Relaxed surfaces of Y5ON4 (I4/m)

Miller indices refer to the conventional cell with roughly a = 7.7 Å, c = 4.9 Å. A slab's termination, or an adsorbate's site, needn't be the most stable one. Unless it was free, the lattice is the bulk crystal's, which may come from another functional.

A (001) slab (20 N, 5 O and 25 Y atoms), relaxed in r2SCAN:
50
Lattice="7.7063 0 0 0 7.7063 0 0 0 25.0351" pbc="T T F"
Y 0 0 7.692
N 5.4 0.762 7.711
Y 3.059 1.499 7.727
N 0.762 2.306 7.711
Y 6.207 3.059 7.727
O 3.853 3.853 7.739
Y 1.499 4.648 7.727
N 6.944 5.4 7.711
Y 4.648 6.207 7.727
N 2.306 6.944 7.711
O 0 0 10.042
N 3.085 1.551 10.036
N 6.156 3.085 10.036
N 1.551 4.621 10.036
N 4.621 6.156 10.036
Y 5.364 0.79 10.102
Y 0.79 2.342 10.102
Y 3.853 3.853 10.099
Y 6.917 5.364 10.102
Y 2.342 6.917 10.102
Y 0 0 12.518
N 5.404 0.767 12.518
Y 3.063 1.507 12.518
N 0.767 2.302 12.518
Y 6.2 3.063 12.518
O 3.853 3.853 12.518
Y 1.507 4.643 12.518
N 6.939 5.404 12.518
Y 4.643 6.2 12.518
N 2.302 6.939 12.518
Y 5.364 0.79 14.933
Y 0.79 2.342 14.933
Y 3.853 3.853 14.936
Y 6.917 5.364 14.933
Y 2.342 6.917 14.933
O 0 0 14.993
N 3.085 1.551 14.999
N 6.156 3.085 14.999
N 1.551 4.621 14.999
N 4.621 6.156 14.999
Y 0 0 17.343
N 5.4 0.762 17.324
Y 3.059 1.499 17.308
N 0.762 2.306 17.324
Y 6.207 3.059 17.308
O 3.853 3.853 17.296
Y 1.499 4.648 17.308
N 6.944 5.4 17.324
Y 4.648 6.207 17.308
N 2.306 6.944 17.324

A (310) slab (20 N, 5 O and 25 Y atoms), relaxed in r2SCAN:
50
Lattice="4.8676 0 0 2.4338 12.1848 0 0 0 25.1318" pbc="T T F"
N 4.868 2.449 7.744
Y 2.434 12.171 7.721
N 2.434 0.018 7.782
Y 2.434 2.38 7.78
O 2.434 4.876 7.762
Y 4.868 4.874 7.787
N 4.868 7.268 7.758
Y 2.434 7.373 7.772
N 2.434 9.755 7.758
Y 4.868 9.758 7.769
O 0 -0.001 10.067
N 2.434 2.419 10.086
Y 4.868 2.467 10.141
N 4.868 4.869 10.063
N 2.434 7.316 10.098
Y 4.868 7.313 10.115
N 4.868 9.763 10.101
Y 2.434 4.881 10.179
Y 2.434 9.718 10.156
Y 4.868 12.175 10.15
Y 2.434 2.427 12.521
Y 4.868 0.01 12.611
N 4.868 2.44 12.574
Y 4.868 4.831 12.57
N 2.434 4.896 12.562
Y 2.434 7.311 12.566
O 4.868 7.311 12.566
N 2.434 9.726 12.57
Y 4.868 9.791 12.562
N 4.868 12.182 12.558
N 4.868 0.018 15.046
Y 4.868 2.446 14.981
Y 2.434 4.904 14.976
N 4.868 4.859 15.031
N 2.434 7.306 15.034
Y 4.868 7.309 15.017
Y 2.434 9.74 14.953
Y 4.868 12.155 14.991
O 2.434 2.438 15.065
N 4.868 9.753 15.068
N 4.868 2.419 17.349
Y 4.868 9.748 17.344
Y 4.868 0.057 17.352
Y 2.434 2.451 17.41
N 2.434 4.867 17.374
Y 4.868 4.864 17.363
Y 2.434 7.249 17.36
N 4.868 7.353 17.374
O 2.434 9.746 17.37
N 4.868 12.173 17.388
